Relaxed point defects in BeAl2O4 (Fd-3m)

Each is one defect in a periodic cell, named by the atoms that it adds and removes. Nearby atoms may have rearranged, and its site needn't be the most stable one. Unless it was free, the lattice is the bulk crystal's, which may come from another functional.

One interstitial Cl atom (Al32Be16ClO64, charge -1), loosely relaxed in r2SCAN:
113
Lattice="7.6921 -7.6921 0 7.6921 0 7.6921 0 -7.6921 7.6921" pbc="T T T"
O 5.718 -5.793 1.918
O 1.9 -1.975 1.917
Al 7.757 -9.559 1.991
Al 5.826 -7.627 1.993
O 7.753 -7.632 2.005
O 3.785 -3.907 1.995
Be 6.737 -4.805 2.899
Be 2.89 -0.956 2.898
O 3.796 -5.746 3.849
O 1.946 -3.896 3.849
Al 5.797 -9.59 3.907
O 7.72 -9.558 3.903
O 5.827 -7.664 3.904
Al 7.709 -7.676 3.888
O 9.609 -7.632 3.893
Al 1.914 -5.779 3.904
O 7.754 -5.776 3.892
Al 3.828 -3.864 3.873
O 5.727 -3.817 3.878
O 3.876 -1.966 3.877
Al 5.769 -1.925 3.861
Be 8.626 -10.563 4.856
Be 4.822 -6.758 4.857
Al 11.504 -9.585 5.715
O 9.606 -5.779 5.73
Al 5.798 -3.882 5.716
O 3.888 -3.8 5.746
O 5.725 -1.968 5.734
Al 7.68 -13.456 5.814
O 7.59 -11.585 5.824
Al 5.758 -11.544 5.836
O 5.728 -9.656 5.801
Al 3.84 -9.626 5.834
O 9.625 -9.528 5.764
O 3.801 -7.794 5.825
Al 1.93 -7.703 5.816
Al 9.632 -7.655 5.769
O 11.508 -7.701 5.799
O 7.759 -7.626 5.759
O 1.869 -5.821 5.788
O 5.856 -5.76 5.764
Al 7.729 -5.753 5.769
O 7.684 -3.877 5.798
Be 6.726 -8.66 6.768
Be 10.552 -4.833 6.799
Be 6.72 -0.974 6.774
Be 2.853 -4.807 6.874
O 11.418 -9.575 7.54
O 5.81 -3.967 7.539
O 9.249 -11.351 7.557
Al 9.505 -9.579 7.636
O 4.039 -6.138 7.57
Al 5.807 -5.882 7.637
O 7.608 -13.427 7.686
O 5.734 -11.593 7.706
Al 7.549 -11.493 7.711
O 3.793 -9.652 7.705
O 1.958 -7.778 7.686
Al 3.893 -7.837 7.714
O 9.643 -7.713 7.668
Al 11.54 -7.735 7.729
Al 13.432 -5.805 7.713
O 7.673 -5.744 7.668
Al 7.649 -3.846 7.728
Al 9.581 -1.953 7.712
O 7.634 -9.586 7.765
O 5.802 -7.754 7.765
O 13.414 -7.668 7.763
O 11.549 -5.836 7.774
O 9.549 -3.836 7.773
O 7.717 -1.972 7.762
Be 12.1 -10.976 7.991
O 11.029 -12.044 8.37
Be 8.649 -14.43 8.672
Be 4.776 -10.609 8.716
Be 8.649 -6.737 8.683
Al 9.567 -11.573 9.435
Al 3.815 -5.818 9.434
O 9.626 -13.452 9.643
O 7.68 -11.501 9.596
O 9.57 -9.674 9.554
Al 7.692 -9.612 9.643
O 3.886 -7.708 9.599
Al 5.774 -7.696 9.644
O 11.58 -7.682 9.619
O 5.717 -5.82 9.557
O 7.703 -3.804 9.618
O 5.794 -9.594 9.692
O 7.662 -7.727 9.698
O 9.633 -5.751 9.693
Al 11.515 -5.801 9.658
Al 9.583 -3.869 9.657
O 13.76 -9.316 9.824
Cl 12.179 -10.927 9.865
Be 10.594 -8.683 10.632
Be 6.703 -4.795 10.632
O 11.506 -13.396 11.442
O 9.685 -11.573 11.44
Al 9.623 -13.457 11.493
O 7.659 -9.585 11.525
O 5.802 -7.729 11.526
Al 7.692 -7.695 11.582
O 9.57 -7.666 11.615
O 7.719 -5.817 11.615
Al 11.505 -11.576 11.737
O 11.542 -9.598 11.749
O 13.483 -11.538 11.755
Be 12.499 -14.415 12.503
Be 8.663 -10.578 12.503
O 13.464 -13.45 13.54
O 11.547 -11.528 13.532
O 9.629 -9.613 13.538
O 7.717 -7.669 13.464

One interstitial Cl atom (Al32Be16ClO64, charge +1), loosely relaxed in r2SCAN:
113
Lattice="7.6921 -7.6921 0 7.6921 0 7.6921 0 -7.6921 7.6921" pbc="T T T"
Be 7.51 -6.938 0.753
O 5.719 -5.801 1.888
Al 3.83 -5.743 1.947
Al 1.927 -3.829 1.946
O 1.887 -1.935 1.865
O 7.448 -7.792 2.045
O 3.81 -3.866 1.97
Be 6.741 -4.777 2.913
Be 2.906 -0.938 2.881
O 7.669 -9.569 3.822
O 3.811 -5.72 3.823
O 1.963 -3.864 3.825
Al 5.789 -9.619 3.87
O 5.778 -7.722 3.87
Al 7.686 -7.678 3.88
O 9.589 -7.62 3.879
O 7.742 -5.791 3.898
Al 1.927 -5.743 3.861
Al 3.854 -3.83 3.859
O 5.74 -3.799 3.891
O 3.892 -1.943 3.889
Al 9.651 -5.715 3.96
Be 8.662 -10.563 4.817
Be 4.823 -6.724 4.831
O 5.761 -9.643 5.739
O 7.746 -7.647 5.744
O 3.891 -3.801 5.746
O 5.748 -1.951 5.739
O 7.669 -11.559 5.812
Al 5.79 -11.511 5.763
Al 3.878 -9.621 5.76
O 9.665 -9.571 5.811
O 3.865 -7.731 5.773
Al 9.625 -7.693 5.773
O 11.524 -7.718 5.826
O 1.886 -5.824 5.754
Al 7.693 -5.761 5.782
O 9.592 -5.796 5.775
O 5.823 -5.723 5.813
O 7.666 -3.874 5.816
Al 5.777 -3.843 5.776
Al 3.859 -1.918 5.772
Be 6.769 -8.648 6.735
Be 10.569 -4.8 6.734
Be 6.761 -1.022 6.669
Be 2.906 -4.809 6.752
O 2.082 -7.961 7.421
O 7.448 -13.337 7.59
Al 3.977 -7.732 7.649
O 5.778 -11.512 7.66
Al 7.685 -11.503 7.704
O 3.865 -9.609 7.65
O 7.746 -9.638 7.735
Al 9.625 -9.608 7.689
O 11.525 -9.556 7.664
O 5.804 -7.654 7.728
O 9.658 -7.723 7.659
Al 11.532 -7.687 7.695
O 3.971 -5.799 7.739
Al 5.814 -5.755 7.698
O 11.534 -5.803 7.739
O 7.679 -5.724 7.664
O 5.825 -3.866 7.665
Al 7.694 -3.845 7.698
O 9.588 -3.839 7.735
Al 9.665 -2.032 7.652
O 7.747 -1.945 7.728
O 9.587 -11.503 7.762
O 13.549 -7.599 7.782
Cl 9.496 -14.426 8.648
Be 12.519 -10.571 8.673
Be 4.823 -10.55 8.657
Be 8.666 -6.72 8.661
O 7.742 -11.483 9.59
Al 7.693 -9.6 9.622
O 9.591 -9.607 9.587
Al 15.365 -9.635 9.629
Al 5.814 -7.684 9.628
O 3.971 -7.642 9.582
O 11.535 -7.642 9.579
O 5.8 -5.787 9.595
O 7.739 -3.8 9.586
O 11.55 -11.53 9.671
Al 9.651 -11.422 9.668
O 5.823 -9.57 9.659
O 13.464 -9.598 9.671
O 7.679 -7.717 9.658
Al 13.321 -7.729 9.731
Al 3.967 -5.712 9.67
O 9.651 -5.714 9.667
O 9.741 -13.193 9.882
Be 10.569 -8.649 10.583
Be 6.759 -4.792 10.591
O 11.55 -13.402 11.544
Al 5.777 -9.606 11.539
O 7.667 -9.567 11.509
O 5.825 -7.717 11.517
Al 7.693 -7.685 11.537
O 9.588 -7.646 11.543
O 9.682 -11.515 11.559
Al 11.567 -11.514 11.559
O 13.454 -11.49 11.583
O 11.596 -9.636 11.576
O 7.739 -5.796 11.582
Be 12.519 -14.401 12.502
Be 8.679 -10.571 12.503
Al 9.665 -7.73 13.35
Al 15.365 -13.445 13.44
O 11.596 -11.497 13.437
O 9.684 -9.626 13.448
O 7.748 -7.653 13.436
O 13.464 -13.403 13.475
Al 13.322 -13.343 15.344

One interstitial Cl atom (Al32Be16ClO64, charge +3), loosely relaxed in r2SCAN:
113
Lattice="7.6921 -7.6921 0 7.6921 0 7.6921 0 -7.6921 7.6921" pbc="T T T"
Be 0.985 -0.663 0.943
O 1.826 -1.883 1.823
O 5.752 -5.792 1.869
Al 3.842 -5.748 1.942
Al 1.937 -3.863 1.929
O 7.574 -7.965 2.049
O 3.806 -3.851 1.957
Be 6.698 -4.747 2.916
Be 2.941 -0.901 2.93
O 5.801 -7.723 3.816
Al 1.948 -5.755 3.847
O 3.822 -5.706 3.815
O 1.959 -3.852 3.801
Al 3.848 -3.814 3.848
Al 5.736 -9.601 3.878
O 7.638 -9.62 3.868
Al 7.674 -7.721 3.915
O 9.569 -7.598 3.854
O 7.744 -5.792 3.864
O 5.736 -3.777 3.88
O 3.881 -1.919 3.876
Al 9.622 -5.698 3.965
Be 8.678 -10.561 4.827
Be 4.803 -6.703 4.812
Al 3.884 -9.59 5.731
O 5.741 -9.631 5.733
O 7.729 -7.629 5.741
O 3.882 -3.777 5.733
O 5.741 -1.919 5.736
Al 5.767 -11.511 5.758
O 7.662 -11.539 5.806
Al 11.542 -9.588 5.766
O 9.656 -9.541 5.797
O 3.818 -7.717 5.796
Al 9.62 -7.667 5.774
O 11.511 -7.69 5.798
O 1.884 -5.791 5.752
O 9.577 -5.781 5.762
O 5.802 -5.706 5.794
Al 7.675 -5.749 5.773
O 7.659 -3.851 5.811
Al 5.767 -3.813 5.767
Be 6.722 -8.59 6.734
Be 2.899 -4.768 6.718
Be 10.586 -4.83 6.723
Be 6.689 -0.901 6.679
O 7.673 -13.232 7.602
Al 7.659 -11.316 7.648
O 3.877 -9.619 7.633
O 2.031 -7.931 7.583
O 9.661 -7.683 7.646
O 7.649 -5.724 7.645
O 5.81 -11.533 7.655
O 9.559 -11.429 7.748
O 7.729 -9.533 7.726
Al 9.629 -9.541 7.679
O 11.512 -9.542 7.653
Al 3.874 -7.706 7.678
Al 11.533 -7.669 7.688
O 5.73 -7.631 7.726
O 13.456 -7.596 7.74
O 3.864 -5.793 7.733
Al 5.77 -5.754 7.666
O 11.547 -5.782 7.731
Al 13.344 -5.695 7.683
O 5.816 -3.851 7.656
Al 7.689 -3.862 7.68
O 9.578 -3.874 7.731
O 7.793 -1.881 7.792
Be 12.481 -10.562 8.629
Be 4.83 -10.55 8.664
Be 8.655 -6.705 8.653
Cl 8.364 -13.829 8.938
O 9.698 -13.244 9.637
O 11.497 -11.542 9.644
O 7.749 -11.426 9.558
Al 9.657 -11.319 9.648
Al 7.685 -9.534 9.623
O 9.581 -9.535 9.578
Al 5.773 -7.671 9.612
Al 13.395 -7.72 9.635
O 3.861 -7.609 9.572
O 11.569 -7.628 9.578
O 5.758 -5.784 9.569
Al 3.952 -5.715 9.598
O 7.736 -3.886 9.572
O 13.441 -9.619 9.668
O 5.804 -9.543 9.652
O 7.651 -7.68 9.657
O 9.662 -5.725 9.66
Al 15.241 -9.847 9.759
Be 10.575 -8.591 10.585
Be 6.725 -4.845 10.582
O 11.471 -13.399 11.465
O 9.651 -11.536 11.496
Al 11.547 -11.512 11.538
Al 5.77 -9.585 11.538
O 7.656 -9.543 11.503
O 5.803 -7.69 11.505
Al 7.697 -7.669 11.534
O 7.737 -5.783 11.547
O 13.423 -11.505 11.574
O 11.573 -9.632 11.565
O 9.583 -7.631 11.576
Be 12.504 -14.435 12.491
Be 8.644 -10.55 12.478
O 11.582 -11.504 13.416
O 9.674 -9.618 13.431
Al 9.628 -7.704 13.433
O 7.735 -7.608 13.445
Al 7.71 -5.714 13.353
O 13.535 -13.397 13.527
Al 9.775 -9.826 15.225

One interstitial Cl atom (Al32Be16ClO64, atomic moments summing to 0.8 μB), loosely relaxed in r2SCAN:
113
Lattice="7.6921 -7.6921 0 7.6921 0 7.6921 0 -7.6921 7.6921" pbc="T T T"
Be 7.492 -6.917 0.771
O 5.71 -5.802 1.887
Al 3.823 -5.743 1.946
Al 1.923 -3.826 1.945
O 1.886 -1.943 1.862
O 3.807 -3.871 1.971
O 7.398 -7.819 2.068
Be 6.756 -4.781 2.91
Be 2.886 -0.911 2.856
O 7.677 -9.574 3.826
O 3.807 -5.719 3.818
O 1.961 -3.866 3.824
Al 5.799 -9.617 3.869
O 5.774 -7.719 3.873
Al 7.685 -7.672 3.867
O 9.586 -7.615 3.888
O 7.75 -5.785 3.896
Al 1.923 -5.745 3.864
Al 3.851 -3.831 3.859
O 5.739 -3.799 3.891
O 3.89 -1.945 3.89
Be 8.658 -10.565 4.817
Be 4.829 -6.733 4.827
O 5.778 -9.646 5.735
O 3.909 -7.733 5.733
O 7.742 -7.643 5.74
O 1.886 -5.827 5.746
O 3.891 -3.8 5.744
O 5.743 -1.954 5.737
O 7.676 -11.557 5.809
Al 5.798 -11.511 5.764
Al 3.888 -9.621 5.761
O 9.66 -9.57 5.812
Al 11.545 -9.609 5.774
Al 9.623 -7.692 5.772
O 11.519 -7.719 5.827
Al 7.692 -5.758 5.781
O 9.59 -5.792 5.778
O 5.822 -5.721 5.814
O 7.66 -3.877 5.817
Al 5.775 -3.845 5.777
Be 6.761 -8.649 6.733
Be 10.571 -4.793 6.728
Be 6.769 -1.016 6.675
Be 2.887 -4.835 6.779
O 2.231 -8.05 7.332
O 7.397 -13.312 7.562
O 3.91 -9.649 7.649
Al 3.956 -7.732 7.65
O 5.775 -11.509 7.663
Al 7.687 -11.513 7.71
O 7.742 -9.64 7.738
Al 9.622 -9.611 7.69
O 11.519 -9.555 7.663
O 5.793 -7.654 7.728
O 9.651 -7.723 7.66
Al 11.527 -7.69 7.693
O 3.944 -5.803 7.744
Al 5.794 -5.758 7.7
O 11.526 -5.801 7.737
O 7.67 -5.726 7.666
O 5.824 -3.87 7.662
Al 7.692 -3.845 7.696
O 9.587 -3.841 7.732
O 7.751 -1.949 7.722
O 9.586 -11.495 7.767
O 13.51 -7.607 7.774
Cl 9.283 -14.431 8.642
Be 4.83 -10.555 8.648
Be 12.525 -10.569 8.682
Be 8.657 -6.72 8.662
O 7.749 -11.486 9.597
Al 7.693 -9.602 9.623
O 9.591 -9.604 9.59
Al 15.366 -9.625 9.622
Al 5.794 -7.682 9.624
O 3.944 -7.638 9.579
O 11.527 -7.644 9.581
O 5.789 -5.787 9.595
O 7.735 -3.798 9.583
Al 11.637 -13.401 9.673
O 11.599 -11.486 9.675
Al 9.676 -11.418 9.688
O 5.822 -9.568 9.661
O 13.461 -9.604 9.668
O 7.669 -7.717 9.658
Al 13.31 -7.738 9.733
O 9.644 -5.714 9.668
O 9.906 -13.098 9.976
Be 10.572 -8.654 10.59
Be 6.752 -4.792 10.59
Al 5.775 -9.605 11.538
O 7.66 -9.565 11.506
O 5.824 -7.72 11.513
Al 7.693 -7.686 11.538
O 9.588 -7.65 11.54
O 11.599 -13.399 11.588
O 9.691 -11.473 11.601
Al 11.579 -11.513 11.56
O 13.47 -11.486 11.588
O 11.611 -9.632 11.574
O 7.734 -5.799 11.583
Al 9.676 -13.386 11.656
Be 12.525 -14.391 12.505
Be 8.691 -10.569 12.504
Al 9.683 -7.745 13.347
Al 15.367 -13.453 13.448
O 11.61 -11.5 13.441
O 9.689 -9.662 13.411
O 7.751 -7.661 13.434
O 13.462 -13.406 13.47
Al 13.308 -13.341 15.336
Al 9.684 -9.727 15.328

One interstitial Cl atom (Al32Be16ClO64, charge +2, atomic moments summing to 0.9 μB), loosely relaxed in r2SCAN:
113
Lattice="7.6921 -7.6921 0 7.6921 0 7.6921 0 -7.6921 7.6921" pbc="T T T"
Be 0.973 -0.574 0.956
O 1.832 -1.88 1.83
Al 3.846 -5.755 1.937
O 5.746 -5.789 1.865
O 7.589 -7.927 2.027
O 3.799 -3.855 1.955
Be 6.722 -4.778 2.893
Be 2.937 -0.906 2.936
O 5.806 -7.703 3.81
Al 1.935 -5.756 3.848
O 3.812 -5.71 3.814
O 1.955 -3.854 3.801
Al 3.846 -3.822 3.847
Al 5.746 -9.575 3.87
O 7.645 -9.603 3.86
Al 7.692 -7.696 3.875
O 9.584 -7.623 3.883
O 7.75 -5.789 3.869
O 5.733 -3.785 3.884
O 3.881 -1.934 3.883
Al 9.643 -5.712 3.956
Be 8.656 -10.557 4.826
Be 4.807 -6.702 4.808
Al 3.876 -9.576 5.739
O 5.735 -9.614 5.729
O 7.728 -7.634 5.732
O 3.882 -3.787 5.734
O 5.733 -1.934 5.735
Al 5.756 -11.499 5.753
O 7.648 -11.519 5.782
O 9.649 -9.56 5.811
Al 11.535 -9.594 5.773
O 3.815 -7.705 5.8
Al 9.613 -7.68 5.779
O 11.5 -7.706 5.807
O 1.866 -5.793 5.751
Al 7.679 -5.755 5.769
O 9.58 -5.784 5.763
O 5.802 -5.71 5.803
O 7.661 -3.855 5.816
Al 5.769 -3.823 5.77
Be 6.724 -8.599 6.725
Be 2.891 -4.789 6.725
Be 10.584 -4.828 6.724
Be 6.681 -0.906 6.68
O 7.476 -13.285 7.476
O 5.776 -11.518 7.647
Al 7.633 -11.368 7.642
O 3.867 -9.61 7.639
O 2.037 -7.939 7.579
O 7.647 -5.727 7.648
O 7.725 -9.565 7.724
Al 9.617 -9.561 7.691
O 11.498 -9.56 7.66
Al 3.873 -7.7 7.69
O 9.652 -7.698 7.656
Al 11.529 -7.68 7.694
O 5.732 -7.635 7.729
O 13.426 -7.623 7.724
O 3.865 -5.794 7.75
Al 5.767 -5.756 7.68
O 11.543 -5.784 7.727
Al 13.351 -5.711 7.664
O 5.814 -3.854 7.661
Al 7.685 -3.862 7.685
O 9.576 -3.862 7.73
O 9.556 -11.464 7.751
O 7.787 -1.881 7.784
Cl 8.612 -13.663 8.696
Be 4.825 -10.553 8.654
Be 12.481 -10.557 8.65
Be 8.653 -6.71 8.654
O 7.741 -11.437 9.567
Al 7.688 -9.556 9.619
O 9.584 -9.565 9.583
Al 5.776 -7.678 9.615
Al 13.433 -7.695 9.616
O 3.88 -7.624 9.583
O 11.576 -7.634 9.579
O 5.761 -5.784 9.581
Al 3.952 -5.715 9.642
O 7.731 -3.859 9.575
Al 9.622 -3.862 9.622
O 11.525 -11.519 9.66
Al 9.665 -11.368 9.674
Al 15.253 -9.801 9.746
O 5.806 -9.555 9.65
O 13.447 -9.603 9.663
O 7.655 -7.695 9.654
O 9.66 -5.726 9.66
O 9.832 -13.29 9.831
Be 10.583 -8.599 10.584
Be 6.723 -4.827 10.585
O 11.528 -13.388 11.53
O 9.661 -11.518 11.53
Al 5.772 -9.593 11.536
O 7.658 -9.555 11.501
O 5.804 -7.704 11.503
Al 7.692 -7.678 11.532
O 7.726 -5.784 11.546
Al 11.554 -11.5 11.551
O 13.429 -11.476 11.57
O 11.578 -9.614 11.571
O 9.579 -7.635 11.576
Be 12.5 -14.402 12.499
Be 8.653 -10.553 12.482
O 11.574 -11.477 13.425
O 9.668 -9.609 13.441
Al 9.617 -7.699 13.435
O 7.725 -7.624 13.428
Al 7.666 -5.715 13.356
O 13.469 -13.388 13.472
Al 9.753 -9.804 15.246
